Relaxed structures: AlAs0.75P0.25/Al0.9375Ga0.0625As on AlAs0.8125P0.1875(001)

Each layer is strained to the substrate's lattice, and an alloy is one quasirandom cell.

Bulk Al0.9375Ga0.0625As, strained in its (001) plane (Al0.9375Ga0.0625As), relaxed in r2SCAN+rVV10:
{"group": "P-4m2", "cell": {"a": 7.959, "c": 11.403}, "sites": [["Al", "1a", 0, 0, 0], ["Al", "1b", 0.5, 0.5, 0], ["Al", "1d", 0, 0, 0.5], ["Al", "2g", 0, 0.5, 0], ["Al", "2g", 0, 0.5, 0.4997], ["Al", "8l", 0.2499, 0.2502, 0.2501], ["As", "4j", 0, 0.2499, 0.375], ["As", "4j", 0, 0.2501, 0.8749], ["As", "4k", 0.2496, 0.5, 0.6251], ["As", "4k", 0.25, 0.5, 0.125], ["Ga", "1c", 0.5, 0.5, 0.5]]}

A superlattice of the two layers (47 Al, 42 As, 1 Ga and 6 P atoms), relaxed in r2SCAN:
96
Lattice="7.9592 0 0 0 7.9592 0 0 0 33.9002" pbc="T T T"
Al 3.977 0 0.677
Al 4.018 3.981 0.716
Al 7.92 3.991 0.733
Al 0.003 7.948 0.694
As 1.998 3.99 2.115
P 5.96 3.991 2.096
As 1.999 7.949 2.116
As 5.961 7.95 2.095
Al 1.993 1.992 3.52
Al 5.966 2.032 3.453
Al 5.927 5.929 3.492
Al 2.036 5.967 3.559
As 4.004 1.996 4.907
As 7.934 1.996 4.903
P 4.006 5.963 4.908
As 7.936 5.964 4.901
Al 4.026 4.02 6.291
Al 7.913 3.983 6.325
Al 4.032 7.918 6.282
Al 7.907 7.957 6.316
As 1.998 3.986 7.677
P 5.961 3.986 7.681
As 1.997 7.953 7.677
P 5.961 7.953 7.68
Al 5.963 1.99 9.01
Al 5.969 5.969 9.018
Al 1.995 1.996 9.093
Al 1.989 5.963 9.102
As 4.005 1.998 10.478
As 7.933 1.998 10.479
As 4.006 5.961 10.479
As 7.932 5.961 10.479
Al 3.993 0 11.881
Al 4.032 3.979 11.916
Al 7.906 3.986 11.925
Al 7.946 7.953 11.89
As 1.995 3.988 13.289
P 5.962 3.988 13.312
As 1.996 7.95 13.294
As 5.963 7.951 13.318
Al 1.991 1.992 14.697
Al 5.967 2.034 14.672
Al 5.926 5.926 14.71
Al 2.034 5.965 14.734
As 3.986 1.998 16.105
As 7.952 1.998 16.105
P 3.986 5.96 16.102
As 7.953 5.96 16.1
Al 0.001 3.983 17.531
Al 3.978 4.021 17.493
Al 3.988 7.916 17.477
Al 7.95 7.955 17.514
As 2 3.987 18.935
As 5.959 3.988 18.934
As 2 7.951 18.914
As 5.959 7.95 18.931
Al 2 1.985 20.344
Al 5.959 1.989 20.348
Al 1.991 5.974 20.359
Al 5.968 5.97 20.364
As 0 1.988 21.765
As 3.98 1.988 21.784
As 0.001 5.971 21.782
As 3.978 5.971 21.786
Al 0.001 0.002 23.202
Al 3.979 -0.001 23.209
Al 0.001 3.977 23.2
Al 3.978 3.98 23.207
As 1.988 0.002 24.629
As 5.971 0.005 24.628
As 1.988 3.978 24.629
As 5.971 3.975 24.628
Al 1.989 5.97 26.049
Al 1.99 1.99 26.055
Al 5.97 1.989 26.06
Ga 5.97 5.97 26.056
As 0.002 1.988 27.48
As 3.978 1.988 27.48
As 0.005 5.971 27.481
As 3.975 5.971 27.482
Al 0.002 0.001 28.907
Al 3.978 0.002 28.909
Al 3.982 3.978 28.902
Al 7.958 3.979 28.9
As 1.988 0.001 30.343
As 5.971 0.002 30.329
As 1.988 3.979 30.323
As 5.971 3.978 30.326
Al 5.97 5.969 31.747
Al 1.985 2.001 31.763
Al 5.975 1.991 31.755
Al 1.989 5.959 31.757
As 3.984 2.001 33.176
As 7.955 2.001 33.197
As 3.985 5.959 33.173
As 7.954 5.959 33.177
